Relaxed structures: amorphous Si93La7 oxynitride with 69% N

A learned potential made each cell by melting and quenching, and DFT then relaxed it at 0 K.

A cell of the glass, with its volume free (La3N41O19Si38), relaxed in r2SCAN+rVV10:
101
Lattice="10.8347 0 0 0 10.8347 0 0 0 10.8347" pbc="T T T"
N 2.288 2.269 0.103
Si 4.172 5.718 0.172
N 2.572 10.145 0.165
N 4.205 3.973 0.59
N 0.248 7.368 0.672
O 0.341 0.597 0.876
La 6.677 10.504 0.904
Si 1.513 3.416 0.977
O 1.648 4.989 1.021
Si 1.701 6.664 1.126
Si 9.986 1.654 1.24
N 8.501 8.42 1.34
Si 6.652 5.788 1.464
N 5.009 6.379 1.479
N 0.038 3.133 1.702
Si 3.365 10.356 1.681
N 6.782 4.136 1.771
N 4.504 9.173 1.817
Si 5.289 3.423 1.89
Si 9.925 7.76 1.872
O 8.836 1.154 2.227
N 5.629 1.709 2.157
Si 4.169 7.603 2.362
N 3.044 0.798 2.642
N 9.897 6.133 2.571
N 2.473 6.999 2.619
Si 10.51 4.503 2.746
O 10.676 8.854 2.845
N 7.245 6.453 2.982
Si 4.349 1.607 3.315
N 4.442 3.442 3.501
N 9.168 3.985 3.642
Si 8.612 5.656 3.598
La 7.421 2.35 3.684
O 1.018 4.754 3.731
O 4.775 7.512 3.866
Si 1.919 6.168 4.032
Si 6.208 6.917 4.264
Si 0.301 8.853 4.376
O 1.195 10.21 4.584
O 3.184 5.569 4.843
N 0.827 7.248 4.825
N 4.922 1.116 4.889
Si 4.441 4.497 4.87
N 5.921 5.448 5.177
O 7.391 10.69 5.175
N 8.787 5.963 5.329
N 6.962 8.005 5.293
N 9.733 8.65 5.415
Si 8.136 9.2 5.644
Si 10.175 6.948 5.7
Si 5.861 0.096 5.915
La 10.163 3.569 5.882
Si 1.304 0.24 5.966
N 7.696 3.464 6.114
Si 7.36 5.165 6.123
Si 4.218 1.813 6.333
N 4.109 3.55 6.292
O 5.138 9.524 6.334
N 0.202 1.496 6.373
N 2.647 1.209 6.621
Si 6.221 8.397 6.819
O 10.821 5.935 6.869
O 0.957 9.857 7.016
N 5.537 1.126 7.27
N 7.669 9.215 7.287
Si 1.359 1.958 7.602
N 1.438 3.745 7.648
Si 3.195 4.153 7.597
N 2.845 5.856 7.723
Si 7.615 3.504 7.823
N 5.697 7.177 7.795
N 7.48 5.239 7.893
Si 1.162 5.486 7.938
O 8.972 2.595 8.209
Si 4.107 6.899 8.391
Si 0.418 10.183 8.512
O 6.419 3.06 8.793
O 3.668 3.262 8.844
O 3.601 8.411 8.785
Si 8.363 9.285 8.814
N 9.581 10.562 8.782
Si 5.912 1.491 8.906
N 1.153 0.87 8.995
Si 6.481 6.092 9.044
Si 8.928 1.264 9.2
O 0.526 6.026 9.306
O 7.358 0.812 9.35
N 9.217 7.85 9.378
N 0.987 8.79 9.351
N 4.836 5.774 9.477
Si 10.793 7.508 9.826
Si 2.578 8.64 10.041
N 7.109 9.105 9.954
N 4.871 1.3 10.187
Si 3.903 2.649 10.345
O 9.34 1.935 10.607
Si 1.582 0.71 10.652
N 7.24 6.288 10.657
Si 8.004 7.836 10.688
N 2.863 7.048 10.809

A cell of the glass, with its volume free (La3N41O19Si38), relaxed in r2SCAN+rVV10:
101
Lattice="10.7977 0 0 0 10.7977 0 0 0 10.7977" pbc="T T T"
Si 7.619 3.162 0.067
O 9.387 6.925 0.084
O 3.055 0.06 0.223
Si 7.991 6.052 0.203
Si 6.388 10.294 0.202
Si 0.009 7.644 0.303
N 5.755 1.075 0.441
N 8.078 10.282 0.426
Si 3.67 9.299 0.544
O 10.164 1.176 0.725
O 3.026 6.105 0.82
O 10.494 9.168 0.842
La 4.147 4.265 1.097
N 5.304 9.292 1.069
N 2.427 8.748 1.501
O 0.647 6.845 1.594
Si 9.026 9.502 1.57
N 7.901 2.308 1.716
N 7.596 5.844 1.826
Si 2.3 7.119 1.829
Si 6.319 1.548 2.05
Si 9.428 1.544 2.229
La 1.412 0.128 2.271
N 8.446 8.351 2.605
Si 5.479 9.301 2.734
N 9.398 10.693 2.826
O 5.396 2.65 2.924
N 10.745 2.182 3.012
N 6.003 0.171 3.082
N 5.212 5.216 3.099
Si 6.482 6.306 3.054
O 5.905 7.816 3.137
La 9.615 6.318 3.341
N 2.747 6.859 3.466
N 0.87 4.762 3.585
N 4.038 9.543 3.665
Si 8.898 9.375 3.891
N 3.171 1.198 4.002
Si 5.329 3.875 4.057
Si 4.603 0.299 4.212
Si 0.189 3.321 4.184
Si 2.268 5.375 4.208
Si 3.27 8.243 4.425
N 10.117 8.458 4.581
O 7.192 6.272 4.67
N 3.608 3.921 4.824
O 9.48 3.819 4.867
O 7.769 9.757 5.003
O 8.004 1.613 5.062
Si 2.81 2.313 5.182
O 1.223 2.703 5.346
N 6.596 3.852 5.294
O 4.373 7.81 5.527
N 1.924 8.598 5.466
Si 8.162 3.135 5.614
Si 7.24 0.3 5.711
N 5.52 0.482 5.724
Si 0.288 8.948 5.79
N 2.208 5.732 5.863
Si 6.57 5.438 6.026
Si 3.477 4.74 6.451
Si 1.909 7.218 6.511
N 3.502 2.021 6.731
N 4.94 5.587 6.654
N 10.599 10.158 6.85
Si 4.537 7.214 7.015
O 0.321 7.502 6.951
Si 4.826 1.033 7.211
N 7.874 0.267 7.321
N 8.392 3.198 7.368
N 7.469 5.799 7.466
O 2.788 4.191 7.846
N 2.975 7.38 7.782
N 5.769 8.042 7.809
Si 9.097 9.944 7.796
N 8.803 8.214 8.126
Si 7.642 1.802 8.166
Si 2.732 2.593 8.19
N 4.151 10.615 8.221
Si 0.579 0.05 8.29
N 5.932 1.901 8.257
Si 8.528 4.685 8.336
O 9.919 5.6 8.259
Si 7.258 7.318 8.343
Si 10.248 7.184 8.38
N 1.513 1.458 8.551
Si 4.968 9.235 8.788
N 1.766 9.861 8.952
Si 2.287 8.273 9.104
N 9.88 10.711 9.11
Si 2.854 0.434 9.353
O 6.311 9.813 9.475
N 3.622 2.16 9.608
N 0.728 7.494 9.554
N 8.166 1.897 9.785
Si 5.322 2.155 9.888
O 7.071 6.922 9.928
N 3.819 8.494 9.867
N 8.355 4.561 10.118
Si 9.1 0.63 10.392
N 5.95 3.544 10.658

A cell of the glass, with its volume free (La3N41O19Si38), relaxed in r2SCAN+rVV10:
101
Lattice="10.4655 0 0 0 10.4655 0 0 0 10.4655" pbc="T T T"
N 7.784 9.065 0.123
O 5.141 4.625 0.272
O 8.393 1.398 0.39
O 2.367 9.823 0.374
Si 7.798 7.459 0.643
N 10.426 8.35 0.826
Si 9.267 9.623 0.807
Si 6.112 3.552 1.021
N 7.724 4.23 1.032
La 1.916 4.689 1.089
N 4.488 0.716 1.256
Si 2.852 0.208 1.686
N 10.246 5.435 1.717
N 4.565 7.463 1.663
Si 8.464 1.344 2.015
N 1.94 6.924 1.994
Si 0.284 7.106 1.987
O 1.882 1.529 2.141
Si 9.135 4.257 2.174
N 7.556 7.106 2.292
N 8.921 10.207 2.368
N 9.67 2.537 2.483
N 5.212 3.219 2.488
Si 5.337 1.492 2.556
O 6.972 1.428 2.657
Si 5.889 7.111 2.737
Si 3.132 7.836 2.677
N 2.73 9.529 2.988
O 2.942 4.611 3.201
Si 0.634 1.793 3.268
N 9.911 7.74 3.408
Si 4.579 4.334 3.65
Si 8.581 6.661 3.626
N 8.672 4.879 3.716
N 5.655 5.67 3.704
O 5.81 8.349 3.82
Si 9.548 9.468 3.833
O 4.644 0.885 3.851
N 0.378 0.219 3.985
N 3.474 7.396 4.374
Si 1.811 9.883 4.434
N 1.279 2.8 4.59
Si 2.238 4.262 4.711
N 7.794 6.879 5.125
Si 4.866 8.114 5.129
N 3.899 3.973 5.218
Si 8.443 4.093 5.194
Si 6.381 5.922 5.282
O 1.34 8.543 5.271
N 8.741 9.401 5.344
Si 4.284 0.592 5.404
O 8.505 2.416 5.37
N 1.382 5.643 5.42
Si 2.205 7.163 5.455
N 2.547 0.488 5.598
N 6.89 4.421 5.902
N 4.857 9.552 5.979
Si 1.536 1.859 6.084
O 5.389 6.895 6.131
Si 8.508 7.992 6.246
N 5.095 1.706 6.342
La 7.155 0.433 6.457
N 9.678 4.232 6.461
Si 4.215 3.094 6.674
Si 0.222 5.56 6.774
Si 9.289 2.619 6.895
N 0.081 1.487 6.984
O 2.74 7.299 7.039
N 9.663 6.936 7.113
N 2.55 2.752 7.151
Si 6.788 4.037 7.582
N 7.802 2.608 7.942
N 5.085 3.982 7.922
N 7.623 8.229 7.861
La 3.417 9.628 8.018
O 1.206 5.518 8.137
Si 8.506 6.755 8.407
N 7.59 5.232 8.456
Si 2.35 6.628 8.509
O 0.995 9.849 8.497
O 8.831 0.561 8.581
Si 0.024 0.737 8.669
Si 2.463 2.373 8.873
N 6.31 0.275 9.009
N 3.62 1.156 9.114
Si 6.777 9.092 9.185
O 0.929 1.982 9.324
Si 4.275 4.544 9.333
Si 7.556 1.521 9.401
N 3.776 6.221 9.397
O 1.819 7.824 9.43
O 5.167 8.564 9.518
N 2.892 3.73 9.703
Si 4.999 1.107 10.054
N 8.876 6.541 10.088
Si 1.035 9.128 10.142
Si 7.613 5.345 10.157
N 6.161 2.334 10.301
O 10.368 0.018 10.378
N 6.459 6.638 10.437
Si 4.867 7.161 10.424
